Relaxed structures from a DFT study of the aqueous cleavage of the Si-C bond of SiF3-CH3 (a cluster model of a low-k organosilicate) by acid hydrolysis with H3O⁺; 6 further explicit waters

They can include metastable forms and fragments. Learned potentials proposed many of the starting structures.

The reactants' complex (1 C, 3 F, 18 H, 7 O and 1 Si atoms, charge +1, singlet), relaxed in B3LYP-D4 in a continuum of water:
30
pbc="F F F"
F -0.089 -0.343 0.874
Si -0.195 -1.93 0.98
F 1.163 -2.362 1.718
F -0.04 -2.502 -0.505
C -1.682 -2.518 1.837
O -2.44 1.685 0.68
O -0.134 0.731 -2.241
O -0.263 2.518 -0.386
O 1.704 2.179 1.215
O 3.113 -0.11 0.58
O 2.099 -0.709 -1.942
O -2.419 -0.393 -1.065
H -2.583 -2.189 1.299
H -1.676 -3.619 1.887
H -1.709 -2.116 2.862
H -2.576 0.908 0.076
H 2.965 -0.823 1.224
H -3.194 2.275 0.523
H 0.699 0.184 -2.156
H -0.148 1.067 -3.151
H -0.163 1.85 -1.154
H -1.133 2.252 0.098
H 2.33 2.919 1.193
H 0.532 2.382 0.256
H 2.234 1.373 1
H 4.075 0.017 0.566
H 1.863 -1.65 -1.933
H 2.475 -0.535 -1.047
H -1.656 -0.069 -1.595
H -3.152 -0.471 -1.694

The products' complex (1 C, 3 F, 18 H, 7 O and 1 Si atoms, charge +1, singlet), relaxed in B3LYP-D4 in a continuum of water:
30
pbc="F F F"
F 1.993 -2.058 -0.329
Si 1.443 -1.557 1.114
F 2.491 -1.254 2.319
F 1.235 -3.132 1.631
C -1.329 -2.733 -1.476
O -0.161 -1.167 1.325
O -1.597 0.695 -2.209
O -0.843 2.937 1.199
O 1.768 0.136 0.535
O 1.129 0.948 -1.799
O 1.569 2.137 2.245
O -1.71 0.699 0.405
H -0.871 -3.495 -0.829
H -2.152 -2.243 -0.937
H -1.716 -3.208 -2.389
H -1.074 -0.014 0.743
H 1.626 0.468 -2.48
H -0.721 -1.887 1.655
H -1.933 -0.109 -2.639
H -2.051 1.436 -2.642
H 0.05 2.759 1.582
H -0.693 3.553 0.464
H -0.572 -1.982 -1.743
H 1.698 0.896 1.185
H 1.477 0.443 -0.401
H 0.179 0.828 -2.029
H 1.493 1.85 3.17
H 2.327 2.744 2.225
H -1.703 0.678 -0.605
H -1.353 1.63 0.711

An intermediate (1 C, 3 F, 18 H, 7 O and 1 Si atoms, charge +1, singlet), relaxed in B3LYP-D4 in a continuum of water:
30
pbc="F F F"
F -1.102 0.778 -2.184
Si 0.29 1.314 -1.25
F 1.632 1.654 -0.207
F 0.862 -0.243 -1.369
C 0.785 2.536 -2.561
O -0.73 1.691 0.037
O 1.307 -1.308 2.257
O -3.025 -0.822 -1.215
O 3.133 0.241 1.476
O 0.449 -2.529 0.09
O -0.849 0.148 2.227
O -1.949 -1.787 0.852
H -0.072 3.173 -2.83
H 1.623 3.178 -2.255
H 1.079 1.994 -3.475
H 2.655 0.778 0.8
H -1.089 -2.201 0.524
H -1.671 1.66 -0.193
H 1.076 -1.893 1.469
H 2.103 -0.699 1.953
H -2.363 -0.214 -1.621
H -1.652 -1.028 1.452
H 0.501 -0.7 2.361
H 3.842 -0.217 0.996
H 0.67 -1.873 -0.603
H 0.71 -3.402 -0.245
H -2.424 -1.371 0.017
H -0.755 0.835 1.512
H -3.803 -0.275 -1.021
H -1.23 0.583 3.006

An intermediate (1 C, 3 F, 18 H, 7 O and 1 Si atoms, charge +1, singlet), relaxed in B3LYP-D4 in a continuum of water:
30
pbc="F F F"
F -0.445 0.348 -2.17
Si -1.291 1.303 -1.004
F -1.933 2.099 0.348
F 0.043 2.282 -0.919
C -2.675 1.698 -2.171
O 0.794 -1.941 2.098
O -1.308 -0.21 2.507
O -1.282 -0.125 -0.007
O -0.174 -2.427 -0.424
O 1.686 2.038 1.317
O 2.439 -0.36 0.862
O 1.847 -0.96 -1.587
H -2.279 2.014 -3.149
H -3.268 0.784 -2.345
H -3.348 2.475 -1.784
H 1.842 -0.979 1.409
H 0.406 -2.373 1.301
H 1.155 2.315 0.544
H -1.03 0.624 2.918
H -1.361 -0.084 1.034
H 1.134 -0.384 -1.942
H -0.878 -1.019 -0.276
H -0.673 -3.132 -0.865
H 1.152 -2.649 2.655
H -0.538 -0.821 2.598
H 2.424 2.667 1.366
H 0.611 -2.238 -0.983
H 2.154 0.613 1.049
H 2.543 -0.998 -2.261
H 2.252 -0.561 -0.119
